Relaxed point defects in Ag2ZnSnTe2Se2 (C2)

Each is one defect in a periodic cell, named by the atoms that it adds and removes. Nearby atoms may have rearranged, and its site needn't be the most stable one. Unless it was free, the lattice is the bulk crystal's, which may come from another functional.

Se in place of one Ag atom (Ag11Se13Sn6Te12Zn6, charge +1), loosely relaxed in r2SCAN+rVV10:
48
Lattice="-4.4611 8.9831 -5.4973 4.4611 8.9831 5.4973 5.19 0 -10.7254" pbc="T T T"
Ag 2.585 6.191 -12.323
Ag 2.456 11.972 -12.34
Te 0.254 7.584 -11.515
Zn 5.095 14.97 -10.711
Te 3.063 4.653 -10.103
Te 3.115 10.555 -10.095
Ag 0.859 9.082 -9.325
Se 5.577 1.839 -8.864
Se 5.963 7.709 -8.851
Se -1.103 10.782 -8.928
Se 5.909 13.758 -8.764
Sn 3.946 6.325 -8.063
Sn 3.933 12.265 -8.044
Se 2.028 7.854 -7.293
Se 1.909 13.637 -7.232
Ag -0.009 6.326 -6.786
Ag 6.81 9.098 -6.825
Ag -0.013 11.883 -6.776
Te -2.464 7.622 -6.152
Te 4.734 4.529 -6.071
Te 4.814 10.733 -5.907
Zn 2.583 3.137 -5.378
Zn 2.614 15.091 -5.357
Zn 2.763 9.182 -5.315
Te 0.527 4.645 -4.707
Te 7.517 7.582 -4.664
Te 0.607 10.46 -4.579
Se -2.549 9.027 -3.95
Ag 5.479 5.9 -3.831
Ag 5.256 12.295 -3.674
Se 3.485 7.618 -3.514
Se 3.279 13.946 -3.254
Sn 1.303 0.408 -2.819
Sn 1.453 6.296 -2.67
Sn 1.385 12.267 -2.673
Sn 8.1 9.211 -2.491
Se -0.552 7.752 -2.042
Se -0.697 13.629 -1.945
Se 6.191 10.743 -1.752
Ag 4.183 9.015 -1.446
Te 2.228 4.527 -0.646
Te 2.136 10.629 -0.554
Zn -0.038 3.3 -0.238
Zn 0.036 9.09 -0.056
Te 4.946 7.573 0.756
Ag 2.767 6.025 1.561
Ag 2.78 12.17 1.604
Se 3.726 10.681 3.55

Se in place of one Zn atom (Ag12Se13Sn6Te12Zn5, charge +2), loosely relaxed in r2SCAN+rVV10:
48
Lattice="-4.4611 8.9831 -5.4973 4.4611 8.9831 5.4973 5.19 0 -10.7254" pbc="T T T"
Se 1.527 10.766 -13.937
Ag 2.337 6.051 -12.223
Ag 2.593 12.264 -12.036
Te 0.235 7.61 -11.383
Zn 5.198 8.993 -10.712
Se 5.071 3.023 -10.575
Te 3.114 10.508 -10.065
Te 2.897 4.53 -10.034
Ag 0.869 9.158 -9.188
Se -1.179 10.739 -8.953
Se 5.978 7.621 -8.82
Se 5.819 13.805 -8.818
Sn 3.892 12.268 -8.055
Sn 3.896 0.275 -7.977
Sn 3.94 6.285 -8.001
Se 1.887 7.665 -7.297
Se 1.917 13.776 -7.332
Ag 6.97 9.213 -6.963
Ag 0.108 11.954 -7.02
Ag -0.27 6.22 -6.865
Te -2.398 7.764 -6.064
Te 4.698 10.539 -6.036
Te 4.71 4.613 -5.921
Zn 2.586 3.135 -5.363
Zn 2.599 9.043 -5.368
Zn 2.593 15.07 -5.341
Te 0.479 4.622 -4.777
Te 7.572 7.764 -4.684
Te 0.498 10.55 -4.733
Ag 5.45 6.233 -3.832
Ag -1.687 9.133 -3.775
Ag 5.087 11.957 -3.765
Se 3.305 7.704 -3.424
Se 3.271 13.753 -3.367
Sn 1.273 0.324 -2.736
Sn 1.302 6.259 -2.695
Sn 1.284 12.252 -2.669
Se -0.649 13.806 -1.965
Se -0.744 7.598 -1.873
Se 6.394 10.763 -1.808
Ag 4.368 9.15 -1.521
Te 2.28 4.461 -0.726
Te 2.093 10.491 -0.667
Zn -0.011 15.19 -0.026
Te 4.96 7.625 0.696
Ag 2.586 12.262 1.294
Ag 2.839 6.02 1.39
Se 3.699 10.878 3.23

Te in place of one Ag atom (Ag11Se12Sn6Te13Zn6, charge +3), loosely relaxed in r2SCAN+rVV10:
48
Lattice="-4.4611 8.9831 -5.4973 4.4611 8.9831 5.4973 5.19 0 -10.7254" pbc="T T T"
Ag 2.392 6.249 -12.418
Ag 2.486 11.793 -12.361
Te 0.239 7.701 -11.573
Te 3.007 4.722 -10.207
Te 3.084 10.482 -10.057
Ag 0.822 9.057 -9.275
Se 5.59 2.017 -8.967
Se -1.177 10.69 -8.911
Se 5.923 13.693 -8.823
Se 5.983 7.705 -8.736
Sn 3.737 0.352 -8.112
Sn 3.979 6.221 -8.088
Sn 3.912 12.275 -8.049
Se 1.967 7.683 -7.355
Se 1.868 13.639 -7.234
Ag -0.107 6.141 -6.918
Ag -0.181 12.046 -6.929
Ag 6.665 9.177 -6.702
Te -2.287 7.649 -6.076
Te 4.818 4.499 -6.012
Te 4.577 10.704 -5.833
Zn 2.656 3.067 -5.384
Zn 2.684 8.927 -5.415
Zn 2.593 15.144 -5.411
Te 0.544 4.563 -4.775
Te 7.552 7.605 -4.656
Te 0.453 10.554 -4.711
Ag 5.516 5.946 -3.824
Ag 5.329 12.292 -3.684
Se 3.492 7.637 -3.518
Se 3.223 13.827 -3.406
Te -1.801 9.435 -3.299
Sn 1.524 6.194 -2.791
Sn 1.257 0.302 -2.683
Sn 1.273 12.35 -2.594
Se -0.783 13.69 -1.858
Se -0.481 7.583 -1.826
Se 6.249 10.753 -1.785
Ag 4.259 9.05 -1.472
Te 2.131 10.59 -0.65
Te 2.133 4.605 -0.61
Zn -0.128 3.306 -0.341
Zn 0.036 15.129 0.019
Zn 0.099 9.106 0.107
Te 4.951 7.604 0.736
Ag 2.79 12.091 1.527
Ag 2.819 6.083 1.599
Se 3.647 10.657 3.521

Te in place of one Ag atom (Ag11Se12Sn6Te13Zn6, charge +1), loosely relaxed in r2SCAN+rVV10:
48
Lattice="-4.4611 8.9831 -5.4973 4.4611 8.9831 5.4973 5.19 0 -10.7254" pbc="T T T"
Ag 2.444 6.194 -12.357
Ag 2.416 11.939 -12.338
Te 0.187 7.624 -11.496
Zn 5.102 14.976 -10.751
Te 3.038 4.7 -10.13
Te 3.102 10.544 -10.095
Ag 0.845 9.089 -9.294
Se -1.118 10.795 -8.942
Se 5.431 1.94 -8.85
Se 5.978 7.704 -8.849
Se 5.901 13.74 -8.81
Sn 3.957 6.323 -8.071
Sn 3.93 12.264 -8.052
Se 2.057 7.865 -7.294
Se 1.906 13.625 -7.227
Ag 0.039 6.319 -6.815
Ag 6.852 9.082 -6.838
Ag -0.013 11.861 -6.789
Te -2.425 7.593 -6.183
Te 4.719 4.552 -6.054
Te 4.879 10.751 -5.934
Zn 2.571 3.152 -5.394
Zn 2.593 15.08 -5.35
Zn 2.858 9.184 -5.34
Te 0.527 4.665 -4.707
Te 7.528 7.584 -4.665
Te 0.709 10.446 -4.618
Ag 5.514 5.895 -3.824
Te -2.485 9.032 -3.79
Ag 5.277 12.29 -3.678
Se 3.528 7.623 -3.519
Se 3.29 13.928 -3.27
Sn 1.31 0.4 -2.814
Sn 1.506 6.292 -2.687
Sn 1.389 12.268 -2.688
Sn 8.038 9.243 -2.492
Se -0.531 7.658 -1.943
Se -0.716 13.59 -1.948
Se 6.12 10.75 -1.727
Ag 4.143 8.984 -1.414
Te 2.236 4.517 -0.654
Te 2.131 10.642 -0.558
Zn -0.063 3.336 -0.264
Zn 0.05 9.116 -0.026
Te 4.926 7.557 0.778
Ag 2.757 5.992 1.57
Ag 2.797 12.174 1.598
Se 3.737 10.689 3.54

Te in place of one Zn atom (Ag12Se12Sn6Te13Zn5, charge +1, atomic moments summing to 0.6 μB), loosely relaxed in r2SCAN+rVV10:
48
Lattice="-4.4611 8.9831 -5.4973 4.4611 8.9831 5.4973 5.19 0 -10.7254" pbc="T T T"
Se 1.511 10.757 -13.8
Ag 2.465 6.14 -12.095
Ag 2.491 12.432 -11.985
Te 0.219 7.518 -11.307
Zn 5.198 15.149 -10.683
Te 3.129 10.538 -10.122
Te 3.111 4.56 -10.014
Ag 0.87 9.208 -9.236
Se -1.231 10.701 -8.886
Se 5.883 7.692 -8.748
Se 5.745 13.884 -8.644
Sn 3.843 6.304 -7.977
Sn 3.904 12.17 -8.046
Sn 3.95 0.254 -7.853
Se 1.913 13.674 -7.431
Se 1.859 7.784 -7.265
Ag -0.278 6.281 -6.934
Ag 6.959 9.292 -6.928
Ag -0.151 12.184 -6.919
Te -2.419 7.757 -6.064
Te 4.638 4.718 -5.851
Te 4.708 10.563 -5.918
Zn 2.639 14.863 -5.42
Zn 2.615 3.083 -5.334
Zn 2.592 9.048 -5.288
Te 0.533 4.671 -4.829
Te 0.491 10.592 -4.772
Te 7.65 7.838 -4.658
Ag 5.526 6.349 -3.81
Ag -1.711 9.228 -3.795
Ag 5.342 12.13 -3.753
Se 3.308 13.704 -3.357
Se 3.296 7.694 -3.333
Sn 1.265 6.246 -2.696
Sn 1.291 12.24 -2.69
Se -0.698 7.694 -1.929
Se -0.614 13.8 -1.914
Se 6.388 10.715 -1.76
Ag 4.321 9.177 -1.411
Te 2.022 4.5 -0.559
Te 2.075 10.587 -0.632
Te 0.123 2.279 -0.363
Zn 0.028 9.03 0.019
Te 4.953 7.326 0.508
Ag 2.532 12.609 1.145
Ag 2.723 6.106 1.587
Sn 5.788 9.016 2.545
Se 3.712 10.581 2.645

Ag in place of one Se atom (Ag13Se11Sn6Te12Zn6, charge +1), relaxed in r2SCAN+rVV10:
48
Lattice="-4.4611 8.9831 -5.4973 4.4611 8.9831 5.4973 5.19 0 -10.7254" pbc="T T T"
Ag 2.321 5.984 -12.32
Ag 2.599 12.345 -12.001
Te 0.248 7.604 -11.548
Zn 5.15 9.142 -10.742
Zn 5.113 15.107 -10.681
Te 3.004 10.525 -10.058
Te 3.007 4.578 -10.01
Ag 0.793 8.985 -9.284
Se -1.166 10.724 -8.963
Se 5.901 13.626 -8.869
Se 5.886 7.802 -8.789
Ag 4.944 3.028 -8.472
Sn 4.159 0.462 -8.146
Sn 3.86 6.43 -8.048
Sn 3.894 12.245 -8.033
Se 1.919 13.706 -7.266
Se 1.831 7.755 -7.223
Ag -0.154 12.129 -7.031
Ag -0.369 6.283 -6.843
Ag 6.825 9.037 -6.67
Te 4.639 4.569 -6.062
Te -2.5 7.781 -5.961
Te 4.739 10.656 -5.921
Zn 2.475 3.001 -5.429
Zn 2.637 9.153 -5.351
Zn 2.648 15.125 -5.361
Te 0.479 4.621 -4.808
Te 0.56 10.709 -4.782
Te 7.538 7.609 -4.504
Ag -1.214 8.925 -3.894
Ag 5.406 6.017 -3.806
Ag 5.265 11.998 -3.576
Se 3.331 7.614 -3.516
Se 3.339 13.784 -3.38
Sn 1.295 0.329 -2.689
Sn 1.307 6.246 -2.705
Sn 1.358 12.311 -2.661
Se -0.628 13.813 -1.993
Se -0.742 7.56 -1.806
Se 6.324 10.502 -1.751
Ag 4.239 8.926 -1.481
Te 2.096 10.513 -0.679
Te 2.122 4.584 -0.602
Zn -0.138 3.372 -0.459
Te 4.971 7.584 0.791
Ag 2.8 12.061 1.45
Ag 2.699 6.191 1.536
Se 3.656 10.665 3.501

Ag in place of one Se atom (Ag13Se11Sn6Te12Zn6, charge -1), relaxed in r2SCAN+rVV10:
48
Lattice="-4.4611 8.9831 -5.4973 4.4611 8.9831 5.4973 5.19 0 -10.7254" pbc="T T T"
Ag 2.359 6.422 -12.383
Ag 3.031 12.334 -12.11
Te 0.06 7.671 -11.516
Zn 5.047 9.099 -10.892
Te 2.943 4.655 -10.301
Te 2.999 10.593 -10.063
Ag 0.734 9.098 -9.272
Se 5.866 7.675 -8.981
Se -1.278 10.801 -8.909
Se 5.943 13.708 -8.744
Ag 5.544 2.512 -8.437
Sn 3.898 6.22 -8.193
Sn 3.861 0.472 -8.129
Sn 3.92 12.269 -8.016
Se 1.995 7.725 -7.35
Se 1.855 13.673 -7.319
Ag -0.308 6.414 -6.857
Ag -0.009 11.867 -6.896
Ag 6.887 8.844 -6.846
Te 4.741 4.331 -6.285
Te 4.888 10.599 -6.017
Te -2.346 7.983 -5.84
Zn 2.4 3.089 -5.44
Zn 2.926 8.918 -5.368
Zn 2.557 15.057 -5.365
Te 0.549 4.802 -4.776
Te 0.918 10.485 -4.695
Te 7.541 7.511 -4.574
Ag 5.389 5.829 -4.031
Ag -1.757 9.953 -3.759
Ag 5.37 12.051 -3.709
Se 3.369 7.415 -3.527
Se 3.444 13.831 -3.392
Sn 1.255 0.256 -2.683
Sn 1.534 12.276 -2.657
Sn 1.287 6.178 -2.306
Se -0.837 7.973 -2.196
Se -0.303 13.969 -1.966
Se 6.111 10.576 -1.726
Ag 4.1 8.856 -1.544
Te 2.076 10.512 -0.576
Zn -0.275 3.166 -0.344
Zn 0.139 15.212 0.131
Te 2.133 3.474 0.424
Te 4.889 7.535 0.748
Ag 2.636 5.979 1.406
Ag 2.876 12.239 1.395
Se 3.614 10.631 3.386

Ag in place of one Te atom (Ag13Se12Sn6Te11Zn6, charge +1), relaxed in r2SCAN+rVV10:
48
Lattice="-4.4611 8.9831 -5.4973 4.4611 8.9831 5.4973 5.19 0 -10.7254" pbc="T T T"
Se 1.318 10.831 -14.209
Ag 2.466 6.191 -12.384
Ag 2.493 12.08 -12.287
Te 0.229 7.574 -11.499
Zn 5.121 3.181 -10.723
Zn 5.13 9.083 -10.733
Te 3.118 4.745 -10.109
Te 3.003 10.625 -10.076
Ag 0.904 8.988 -9.264
Se -1.09 10.7 -8.932
Se 5.837 7.708 -8.806
Se 5.937 13.698 -8.833
Sn 3.84 0.265 -8.029
Sn 3.946 12.274 -8.035
Sn 4.029 6.094 -7.811
Se 1.984 7.656 -7.315
Se 1.903 13.664 -7.289
Ag -0.187 6.234 -6.956
Ag 6.858 9.148 -6.916
Ag -0.18 12.097 -6.899
Te -2.383 7.656 -6.083
Te 4.709 10.619 -5.957
Ag 4.704 4.467 -5.715
Zn 2.611 9.082 -5.446
Zn 2.469 2.95 -5.294
Zn 2.591 15.068 -5.345
Te 0.543 4.635 -4.813
Te 0.503 10.555 -4.753
Te 7.58 7.647 -4.722
Ag -1.816 9.268 -3.917
Ag 5.425 12.231 -3.851
Ag 5.494 6.272 -3.61
Se 3.329 7.629 -3.544
Se 3.286 13.721 -3.404
Sn 1.292 0.31 -2.687
Sn 1.301 6.263 -2.668
Sn 1.291 12.25 -2.699
Se -0.681 7.775 -2.018
Se -0.734 13.738 -1.998
Se 6.323 10.754 -1.831
Ag 4.252 9.077 -1.544
Te 2.105 4.608 -0.6
Te 2.086 10.563 -0.622
Zn 0.001 15.047 -0.03
Te 4.981 7.648 0.705
Ag 2.766 6.238 1.518
Ag 2.83 12.089 1.54
Se 3.763 10.733 3.576

Ag in place of one Te atom (Ag13Se12Sn6Te11Zn6, charge -1), relaxed in r2SCAN+rVV10:
48
Lattice="-4.4611 8.9831 -5.4973 4.4611 8.9831 5.4973 5.19 0 -10.7254" pbc="T T T"
Se 1.322 10.805 -14.246
Ag 2.655 11.943 -12.372
Ag 2.424 6.176 -12.235
Te 0.276 7.722 -11.41
Zn 5.1 3.21 -10.726
Zn 5.037 15.07 -10.579
Ag 0.89 12.109 -10.185
Te 3.135 4.772 -9.992
Te 3.253 10.623 -9.991
Ag 0.838 9.343 -9.223
Se 5.922 7.788 -8.801
Se -1.331 10.737 -8.748
Se 5.992 13.685 -8.745
Sn 3.808 0.282 -8.028
Sn 4.013 12.306 -7.855
Sn 4.057 6.239 -7.68
Se 1.859 7.794 -7.374
Se 2.052 13.897 -7.444
Ag 0.042 12.312 -7.07
Ag -0.222 6.259 -6.915
Ag 6.903 9.007 -6.701
Te -2.493 7.548 -5.946
Te 4.692 10.531 -5.847
Zn 2.491 9.064 -5.398
Zn 2.67 15.088 -5.362
Zn 2.833 3.262 -5.236
Ag 4.203 5.512 -4.987
Te 0.547 4.623 -4.805
Te 0.481 10.72 -4.806
Te 7.33 7.487 -4.477
Ag -1.737 9.308 -3.949
Ag 5.488 12.133 -3.763
Se 3.361 7.594 -3.558
Se 3.352 13.731 -3.409
Sn 1.289 6.274 -2.7
Sn 1.304 12.338 -2.688
Sn 1.193 0.217 -2.559
Se -0.697 7.773 -2.011
Se -0.731 13.789 -1.936
Se 6.412 10.815 -1.667
Ag 4.361 9.092 -1.572
Te 2.157 10.579 -0.703
Te 2.114 4.597 -0.642
Zn 0.134 8.989 -0.06
Te 5.005 7.612 0.709
Ag 2.763 6.186 1.497
Ag 2.857 12.047 1.506
Se 3.665 10.722 3.631

Ag in place of one Te atom (Ag13Se12Sn6Te11Zn6, charge -3), relaxed in r2SCAN+rVV10:
48
Lattice="-4.4611 8.9831 -5.4973 4.4611 8.9831 5.4973 5.19 0 -10.7254" pbc="T T T"
Se 1.393 11.109 -14.051
Ag 2.316 6.281 -12.285
Ag 2.884 12.083 -12.239
Te 0.175 7.838 -11.561
Zn 5.192 3.249 -10.622
Zn 4.969 14.966 -10.576
Ag 0.822 11.896 -10.372
Te 3.125 4.786 -10.114
Te 3.251 10.596 -9.945
Ag 0.785 9.235 -9.267
Se 5.857 7.788 -8.791
Se -1.323 10.796 -8.795
Se 5.991 13.628 -8.742
Sn 3.987 12.297 -7.812
Sn 3.988 6.157 -7.737
Se 1.828 7.771 -7.363
Se 2.035 13.865 -7.303
Ag 0.022 12.252 -7.026
Ag -0.342 6.35 -6.809
Ag 6.977 8.867 -6.595
Te -2.603 7.619 -5.794
Te 4.762 10.499 -5.833
Zn 2.574 9.017 -5.41
Zn 2.797 3.419 -5.301
Zn 2.73 15.173 -5.318
Ag 4.534 5.467 -5.091
Te 0.478 4.644 -4.767
Te 7.01 6.845 -4.806
Te 0.56 10.649 -4.8
Ag -1.819 9.503 -3.875
Ag 5.529 12.13 -3.729
Se 3.398 7.512 -3.581
Se 3.439 13.792 -3.383
Sn 8.11 9.378 -2.895
Sn 1.263 6.315 -2.717
Sn 1.443 12.3 -2.73
Sn 1.227 0.257 -2.507
Se -0.724 7.827 -2.029
Se -0.513 13.815 -2.037
Ag 4.374 9.05 -1.611
Se 6.302 10.914 -1.565
Te 2.134 4.665 -0.664
Te 2.175 10.549 -0.675
Zn 0.121 8.98 -0.062
Te 5.015 7.656 0.751
Ag 2.744 6.249 1.512
Ag 2.882 11.969 1.598
Se 3.656 10.688 3.757

Ag in place of one Te atom (Ag13Se12Sn6Te11Zn6, charge -2, atomic moments summing to 0.7 μB), relaxed in r2SCAN+rVV10:
48
Lattice="-4.4611 8.9831 -5.4973 4.4611 8.9831 5.4973 5.19 0 -10.7254" pbc="T T T"
Se 1.327 10.906 -14.179
Ag 2.36 6.229 -12.275
Ag 2.721 11.993 -12.344
Te 0.224 7.763 -11.444
Zn 5.14 3.21 -10.684
Zn 4.985 15.006 -10.608
Ag 0.869 12.016 -10.246
Te 3.137 4.782 -10.055
Te 3.258 10.609 -9.983
Ag 0.824 9.304 -9.212
Se 5.883 7.798 -8.805
Se -1.324 10.788 -8.794
Se 5.985 13.662 -8.76
Sn 3.998 12.305 -7.846
Sn 4.033 6.2 -7.707
Se 1.849 7.775 -7.352
Se 2.039 13.872 -7.35
Ag 0.011 12.276 -7.036
Ag -0.301 6.318 -6.858
Ag 6.919 8.949 -6.656
Te -2.569 7.589 -5.879
Te 4.732 10.538 -5.839
Zn 2.557 9.036 -5.399
Zn 2.858 3.416 -5.286
Zn 2.702 15.112 -5.313
Ag 4.552 5.571 -5.024
Te 0.53 4.645 -4.793
Te 0.536 10.671 -4.808
Te 7.117 7.118 -4.675
Ag -1.769 9.41 -3.92
Ag 5.529 12.131 -3.734
Se 3.39 7.554 -3.557
Se 3.388 13.743 -3.374
Sn 1.282 6.294 -2.707
Sn 8.135 9.258 -2.674
Sn 1.357 12.308 -2.708
Sn 1.221 0.25 -2.547
Se -0.715 7.793 -2.034
Se -0.657 13.78 -2.004
Ag 4.357 9.067 -1.576
Se 6.35 10.882 -1.59
Te 2.116 4.63 -0.65
Te 2.16 10.569 -0.679
Zn 0.13 8.974 -0.08
Te 5.014 7.631 0.738
Ag 2.746 6.236 1.495
Ag 2.887 12.023 1.558
Se 3.656 10.696 3.686

Ag in place of one Zn atom (Ag13Se12Sn6Te12Zn5, charge -1), relaxed in r2SCAN+rVV10:
48
Lattice="-4.4611 8.9831 -5.4973 4.4611 8.9831 5.4973 5.19 0 -10.7254" pbc="T T T"
Se 1.486 10.637 -14.189
Ag 2.419 6.125 -12.308
Ag 2.42 12.094 -12.25
Te 0.228 7.568 -11.431
Te 2.994 4.681 -10.07
Te 3.099 10.594 -10.077
Ag 0.884 9.109 -9.27
Se -1.167 10.73 -8.952
Se 5.86 7.705 -8.802
Se 5.937 13.723 -8.826
Sn 3.821 6.317 -8.05
Sn 3.928 0.304 -7.976
Sn 3.945 12.284 -8.044
Se 1.924 13.69 -7.306
Se 1.849 7.771 -7.24
Ag -0.152 12.106 -6.964
Ag -0.193 6.112 -6.933
Ag 6.885 9.045 -6.812
Te -2.37 7.637 -6.154
Te 4.687 4.643 -5.998
Te 4.734 10.613 -5.973
Zn 2.597 3.145 -5.362
Zn 2.596 9.172 -5.363
Zn 2.595 15.056 -5.364
Te 0.457 10.611 -4.75
Te 0.506 4.644 -4.732
Te 7.566 7.632 -4.567
Ag -1.688 9.04 -3.901
Ag 5.381 6.111 -3.796
Ag 5.349 12.109 -3.761
Se 3.343 7.771 -3.487
Se 3.27 13.691 -3.424
Sn 1.266 0.304 -2.749
Sn 1.37 6.315 -2.677
Sn 1.249 12.287 -2.683
Se -0.672 7.693 -1.916
Se -0.738 13.734 -1.904
Se 6.361 10.73 -1.774
Ag 4.313 9.105 -1.455
Te 2.201 4.677 -0.659
Te 2.092 10.59 -0.654
Ag 0.002 3.138 0.002
Zn 0 9.094 -0.002
Zn 0.006 15.129 0.002
Te 4.962 7.566 0.707
Ag 2.783 12.083 1.518
Ag 2.756 6.132 1.578
Se 3.71 10.638 3.466

Ag in place of one Sn atom (Ag13Se12Sn5Te12Zn6, charge -3), relaxed in r2SCAN+rVV10:
48
Lattice="-4.4611 8.9831 -5.4973 4.4611 8.9831 5.4973 5.19 0 -10.7254" pbc="T T T"
Se 1.531 10.741 -14.286
Ag 2.458 12.149 -12.369
Ag 2.291 6.101 -12.209
Te 0.172 7.628 -11.497
Zn 5.061 9.106 -10.716
Zn 5.135 15.137 -10.708
Te 3.149 4.558 -10.119
Te 2.994 10.646 -10.094
Ag 0.837 9.034 -9.307
Se -1.187 10.746 -8.948
Se 5.84 7.738 -8.801
Se 5.929 13.707 -8.819
Ag 3.892 0.373 -8.044
Sn 3.892 6.225 -8.045
Sn 3.895 12.31 -8.042
Se 1.948 7.739 -7.285
Se 1.863 13.71 -7.27
Ag -0.142 6.141 -6.968
Ag -0.194 12.082 -6.913
Ag 6.939 9.034 -6.778
Te -2.338 7.612 -6.127
Te 4.642 4.553 -5.97
Te 4.789 10.65 -5.986
Zn 2.489 3.056 -5.463
Zn 2.723 9.107 -5.368
Zn 2.652 15.138 -5.378
Te 0.582 10.545 -4.772
Te 0.48 4.674 -4.725
Te 7.617 7.628 -4.591
Ag 5.499 6.099 -3.885
Ag -1.681 9.148 -3.934
Ag 5.342 12.154 -3.713
Se 3.374 7.706 -3.441
Se 3.261 13.728 -3.44
Sn 1.297 0.31 -2.681
Sn 1.299 6.365 -2.681
Sn 1.3 12.25 -2.68
Se -0.774 7.708 -1.921
Se -0.661 13.731 -1.923
Se 6.253 10.737 -1.796
Ag 4.272 9.144 -1.426
Te 2.118 4.674 -0.637
Te 2.012 10.544 -0.585
Zn 0.111 3.059 0.104
Te 4.936 7.613 0.768
Ag 2.738 6.142 1.606
Ag 2.799 12.075 1.558
Se 3.783 10.742 3.595

Ag in place of one Sn atom (Ag13Se12Sn5Te12Zn6, charge -1), relaxed in r2SCAN+rVV10:
48
Lattice="-4.4611 8.9831 -5.4973 4.4611 8.9831 5.4973 5.19 0 -10.7254" pbc="T T T"
Se 1.485 10.728 -14.289
Ag 2.417 12.142 -12.379
Ag 2.319 6.146 -12.195
Te 0.178 7.653 -11.495
Zn 5.108 9.086 -10.727
Zn 5.127 15.11 -10.685
Te 3.134 4.56 -10.123
Te 3.032 10.637 -10.127
Ag 0.887 9.052 -9.312
Se -1.161 10.705 -8.919
Se 5.867 7.721 -8.807
Se 5.913 13.727 -8.766
Ag 3.894 0.363 -8.045
Sn 3.894 6.246 -8.041
Sn 3.893 12.267 -8.043
Se 1.919 7.721 -7.276
Se 1.876 13.729 -7.322
Ag -0.206 6.154 -6.946
Ag -0.176 12.135 -6.937
Ag 6.893 9.052 -6.769
Te -2.368 7.624 -6.073
Te 4.655 4.555 -5.964
Te 4.753 10.641 -5.955
Zn 2.533 3.016 -5.415
Zn 2.678 9.087 -5.357
Zn 2.664 15.11 -5.403
Te 0.506 4.634 -4.759
Te 0.552 10.586 -4.771
Te 7.611 7.651 -4.591
Ag 5.468 6.146 -3.896
Ag -1.678 9.195 -3.907
Ag 5.381 12.141 -3.702
Se 3.358 7.703 -3.417
Se 3.291 13.723 -3.448
Sn 1.299 0.277 -2.68
Sn 1.298 6.299 -2.681
Sn 1.3 12.279 -2.679
Se -0.761 7.704 -1.945
Se -0.69 13.729 -1.917
Se 6.303 10.722 -1.792
Ag 4.27 9.194 -1.453
Te 2.091 4.633 -0.604
Te 2.042 10.587 -0.586
Zn 0.066 3.016 0.055
Te 4.968 7.622 0.712
Ag 2.799 6.157 1.579
Ag 2.776 12.132 1.582
Se 3.757 10.701 3.563

Ag in place of one Sn atom (Ag13Se12Sn5Te12Zn6, charge -2, atomic moments summing to 0.7 μB), relaxed in r2SCAN+rVV10:
48
Lattice="-4.4611 8.9831 -5.4973 4.4611 8.9831 5.4973 5.19 0 -10.7254" pbc="T T T"
Se 1.509 10.734 -14.295
Ag 2.439 12.143 -12.378
Ag 2.296 6.112 -12.204
Te 0.174 7.643 -11.498
Zn 5.094 9.096 -10.729
Zn 5.129 15.127 -10.698
Te 3.141 4.558 -10.118
Te 3.016 10.636 -10.114
Ag 0.854 9.043 -9.309
Se -1.176 10.729 -8.934
Se 5.853 7.737 -8.803
Se 5.919 13.713 -8.799
Ag 3.893 0.378 -8.042
Sn 3.894 6.241 -8.044
Sn 3.895 12.281 -8.043
Se 1.936 7.738 -7.282
Se 1.873 13.716 -7.29
Ag -0.164 6.158 -6.957
Ag -0.182 12.1 -6.923
Ag 6.925 9.042 -6.773
Te -2.353 7.615 -6.098
Te 4.649 4.554 -5.97
Te 4.769 10.637 -5.97
Zn 2.501 3.044 -5.435
Zn 2.691 9.098 -5.356
Zn 2.657 15.128 -5.387
Te 0.562 10.569 -4.764
Te 0.484 4.658 -4.741
Te 7.614 7.643 -4.587
Ag 5.493 6.111 -3.888
Ag -1.677 9.163 -3.915
Ag 5.355 12.148 -3.708
Se 3.368 7.697 -3.433
Se 3.275 13.731 -3.439
Sn 1.298 0.294 -2.681
Sn 1.299 6.335 -2.68
Sn 1.299 12.269 -2.68
Se -0.769 7.698 -1.929
Se -0.677 13.732 -1.922
Se 6.275 10.732 -1.791
Ag 4.271 9.159 -1.444
Te 2.112 4.656 -0.62
Te 2.034 10.568 -0.594
Zn 0.094 3.045 0.073
Te 4.952 7.615 0.741
Ag 2.762 6.158 1.595
Ag 2.787 12.095 1.567
Se 3.772 10.723 3.578

Zn in place of one Se atom (Ag12Se11Sn6Te12Zn7, charge +2), loosely relaxed in r2SCAN+rVV10:
48
Lattice="-4.4611 8.9831 -5.4973 4.4611 8.9831 5.4973 5.19 0 -10.7254" pbc="T T T"
Zn 1.601 10.964 -14.397
Ag 2.642 12.115 -12.3
Ag 2.378 6.134 -12.25
Te 0.194 7.61 -11.503
Zn 5.177 9.084 -10.717
Zn 5.146 15.061 -10.658
Te 3.061 4.561 -10.092
Te 3.05 10.55 -10.107
Ag 0.894 9.009 -9.281
Se -1.145 10.679 -8.931
Se 5.892 7.758 -8.764
Se 5.904 13.682 -8.766
Sn 3.952 0.339 -8.091
Sn 3.914 6.277 -8.061
Sn 3.902 12.24 -8.035
Se 1.894 7.665 -7.268
Se 1.905 13.729 -7.305
Ag -0.154 12.165 -7.036
Ag -0.337 6.28 -6.819
Ag 6.813 9.082 -6.663
Te 4.76 4.42 -6.143
Te -2.468 7.773 -5.891
Te 4.685 10.646 -5.896
Zn 2.573 3.032 -5.382
Zn 2.638 9.04 -5.369
Zn 2.588 15.082 -5.346
Te 0.518 4.61 -4.794
Te 0.558 10.674 -4.817
Te 7.495 7.534 -4.543
Ag 5.324 5.902 -3.908
Ag -1.571 9.318 -3.806
Ag 5.334 12.109 -3.625
Se 3.367 7.623 -3.472
Se 3.342 13.807 -3.374
Sn 1.301 0.303 -2.652
Sn 1.29 6.275 -2.721
Sn 1.369 12.292 -2.682
Se -0.614 13.792 -1.995
Se -0.733 7.704 -1.924
Se 6.297 10.601 -1.76
Ag 4.195 9.051 -1.464
Te 2.135 4.634 -0.607
Te 2.084 10.588 -0.61
Zn -0.064 3.3 -0.308
Te 4.97 7.629 0.751
Ag 2.757 6.206 1.55
Ag 2.803 12.132 1.549
Se 3.686 10.662 3.56
